Relaxed surfaces of GdAg2 (I4/mmm)

Miller indices refer to the conventional cell with roughly a = 3.7 Å, c = 9.4 Å. A slab's termination, or an adsorbate's site, needn't be the most stable one. Unless it was free, the lattice is the bulk crystal's, which may come from another functional.

A (110) slab (8 Ag and 4 Gd atoms), relaxed in r2SCAN:
12
Lattice="5.301 0 0 -2.6505 4.6427 0 0 0 23.3342" pbc="T T F"
Gd 0 0 7.605
Ag 2.65 1.576 7.816
Ag 0 3.067 7.816
Ag 0 1.56 10.324
Ag 2.65 3.083 10.324
Gd 2.65 0 10.355
Gd 0 0 12.981
Ag 2.65 1.562 13.009
Ag 0 3.081 13.009
Ag 0 1.576 15.52
Ag 2.65 3.067 15.52
Gd 2.65 0 15.727

A (110) slab with H added as an adsorbate (24 Ag, 12 Gd and 1 H atoms, net moment 0.2 μB), relaxed in r2SCAN with the first 18 atoms held:
37
Lattice="-7.9515 4.6427 0 -7.9515 -4.6427 0 0 0 23.3342" pbc="T T F"
Gd -10.602 0 6.355
Gd -5.301 0 6.355
Gd 0 0 6.355
Ag -10.602 -3.067 6.566
Ag -5.301 -3.067 6.566
Ag -7.951 -1.576 6.566
Ag -7.951 1.576 6.566
Ag -10.602 3.067 6.566
Ag -5.301 3.067 6.566
Ag -7.951 -3.083 9.074
Ag -10.602 -1.56 9.074
Ag -5.301 -1.56 9.074
Gd -13.252 0 9.105
Gd -7.951 0 9.105
Gd -2.65 0 9.105
Ag -10.602 1.56 9.074
Ag -5.301 1.56 9.074
Ag -7.951 3.083 9.074
Ag -10.599 -3.074 11.748
Gd -10.602 0.001 11.734
Gd -5.297 0.023 11.703
Ag -10.604 3.075 11.747
Gd -7.956 4.62 11.703
Ag -5.32 -3.069 11.77
Ag -7.935 -1.572 11.767
Ag -13.245 -1.533 11.782
Ag -7.959 1.534 11.783
Ag -8.025 -3.122 14.263
Ag -10.649 -1.554 14.269
Ag -5.225 -1.519 14.265
Ag -10.558 1.557 14.272
Ag -5.301 1.604 14.252
Ag -7.949 3.043 14.253
Gd -7.902 -0.074 14.505
Gd -2.648 0.001 14.459
Gd -13.298 0.072 14.501
H -6.678 -2.246 15.329

A (110) slab with H added as an adsorbate (24 Ag, 12 Gd and 1 H atoms, net moment 0.2 μB), relaxed in r2SCAN with the first 18 atoms held:
37
Lattice="-7.9515 4.6427 0 -7.9515 -4.6427 0 0 0 23.3342" pbc="T T F"
Gd -10.602 0 6.355
Gd -5.301 0 6.355
Gd 0 0 6.355
Ag -10.602 -3.067 6.566
Ag -5.301 -3.067 6.566
Ag -7.951 -1.576 6.566
Ag -7.951 1.576 6.566
Ag -10.602 3.067 6.566
Ag -5.301 3.067 6.566
Ag -7.951 -3.083 9.074
Ag -10.602 -1.56 9.074
Ag -5.301 -1.56 9.074
Gd -13.252 0 9.105
Gd -7.951 0 9.105
Gd -2.65 0 9.105
Ag -10.602 1.56 9.074
Ag -5.301 1.56 9.074
Ag -7.951 3.083 9.074
Gd -10.606 -0.002 11.711
Gd -5.301 0.009 11.717
Gd -7.947 4.641 11.711
Ag -10.606 -3.082 11.751
Ag -5.301 -3.076 11.806
Ag -7.942 -1.554 11.762
Ag -2.66 -1.554 11.762
Ag -13.252 -1.545 11.775
Ag -7.948 1.561 11.751
Ag -8.01 -3.085 14.21
Ag -10.544 1.557 14.21
Ag -10.606 -1.574 14.252
Ag -5.301 -1.553 14.31
Ag -5.301 1.563 14.263
Ag -7.947 3.069 14.252
Gd -13.252 0.023 14.534
Gd -7.939 0 14.469
Gd -2.663 0 14.469
H -5.301 -2.712 15.702

A (110) slab with CO added as an adsorbate (24 Ag, 1 C, 12 Gd and 1 O atoms, net moment 1 μB), relaxed in r2SCAN with the first 18 atoms held:
38
Lattice="-7.9515 4.6427 0 -7.9515 -4.6427 0 0 0 23.3342" pbc="T T F"
Gd -10.602 0 6.355
Gd -5.301 0 6.355
Gd 0 0 6.355
Ag -10.602 -3.067 6.566
Ag -5.301 -3.067 6.566
Ag -7.951 -1.576 6.566
Ag -7.951 1.576 6.566
Ag -10.602 3.067 6.566
Ag -5.301 3.067 6.566
Ag -7.951 -3.083 9.074
Ag -10.602 -1.56 9.074
Ag -5.301 -1.56 9.074
Gd -13.252 0 9.105
Gd -7.951 0 9.105
Gd -2.65 0 9.105
Ag -10.602 1.56 9.074
Ag -5.301 1.56 9.074
Ag -7.951 3.083 9.074
Gd -15.885 0 11.646
Ag -7.918 -1.54 11.666
Gd -10.602 0 11.74
Ag -7.918 1.54 11.666
Ag -10.574 -3.097 11.836
Ag -13.246 -1.537 11.835
Gd -5.274 0 11.755
Ag -13.246 1.537 11.835
Ag -10.574 3.097 11.836
Ag -8.111 -2.887 14.07
Ag -8.111 2.887 14.07
Ag -10.812 -1.507 14.293
Ag -5.305 -1.531 14.288
Ag -10.812 1.507 14.293
Ag -5.305 1.531 14.288
Gd -8.035 0 14.438
Gd -13.586 0 14.734
Gd -2.488 0 14.679
C -0.284 0 15.646
O -15.15 0 16.365

A (110) slab with CO added as an adsorbate (24 Ag, 1 C, 12 Gd and 1 O atoms, net moment 0.9 μB), relaxed in r2SCAN with the first 18 atoms held:
38
Lattice="-7.9515 4.6427 0 -7.9515 -4.6427 0 0 0 23.3342" pbc="T T F"
Gd -10.602 0 6.355
Gd -5.301 0 6.355
Gd 0 0 6.355
Ag -10.602 -3.067 6.566
Ag -5.301 -3.067 6.566
Ag -7.951 -1.576 6.566
Ag -7.951 1.576 6.566
Ag -10.602 3.067 6.566
Ag -5.301 3.067 6.566
Ag -7.951 -3.083 9.074
Ag -10.602 -1.56 9.074
Ag -5.301 -1.56 9.074
Gd -13.252 0 9.105
Gd -7.951 0 9.105
Gd -2.65 0 9.105
Ag -10.602 1.56 9.074
Ag -5.301 1.56 9.074
Ag -7.951 3.083 9.074
Ag -5.277 -3.078 11.69
Ag -2.663 -1.544 11.731
Gd -10.593 -0.053 11.678
Gd -5.315 0.064 11.693
Gd -7.949 -4.635 11.767
Ag -7.91 -1.558 11.813
Ag -13.262 -1.498 11.808
Ag -2.644 1.513 11.807
Ag -7.999 1.567 11.814
Ag -5.61 -1.573 14.093
Ag -10.448 1.531 14.097
Ag -10.645 -1.644 14.24
Ag -5.358 1.648 14.237
Ag -8.118 -3.136 14.326
Ag -7.9 3.141 14.306
Gd -7.989 0.003 14.51
Gd -2.844 -0.129 14.691
Gd -13.144 0.195 14.652
C -12.099 2.195 15.614
O -3.612 -1.574 16.331

A (110) slab (24 Ag and 12 Gd atoms), relaxed in r2SCAN with the first 18 atoms held:
36
Lattice="-7.9515 4.6427 0 -7.9515 -4.6427 0 0 0 23.3342" pbc="T T F"
Gd -10.602 0 6.355
Gd -5.301 0 6.355
Gd 0 0 6.355
Ag -10.602 -3.067 6.566
Ag -5.301 -3.067 6.566
Ag -7.951 -1.576 6.566
Ag -7.951 1.576 6.566
Ag -10.602 3.067 6.566
Ag -5.301 3.067 6.566
Ag -7.951 -3.083 9.074
Ag -10.602 -1.56 9.074
Ag -5.301 -1.56 9.074
Gd -13.252 0 9.105
Gd -7.951 0 9.105
Gd -2.65 0 9.105
Ag -10.602 1.56 9.074
Ag -5.301 1.56 9.074
Ag -7.951 3.083 9.074
Gd -10.601 0 11.716
Gd -5.301 0 11.716
Gd 0.001 0 11.715
Ag -10.601 -3.085 11.754
Ag -5.3 -3.085 11.755
Ag -7.95 -1.559 11.756
Ag -7.95 1.559 11.756
Ag -10.601 3.085 11.754
Ag -5.3 3.085 11.755
Ag -10.608 -1.578 14.249
Ag -5.309 -1.579 14.25
Ag -10.608 1.578 14.249
Ag -5.309 1.579 14.25
Ag -7.959 -3.065 14.251
Ag -7.959 3.065 14.251
Gd -13.257 0 14.476
Gd -7.958 0 14.477
Gd -2.658 0 14.476
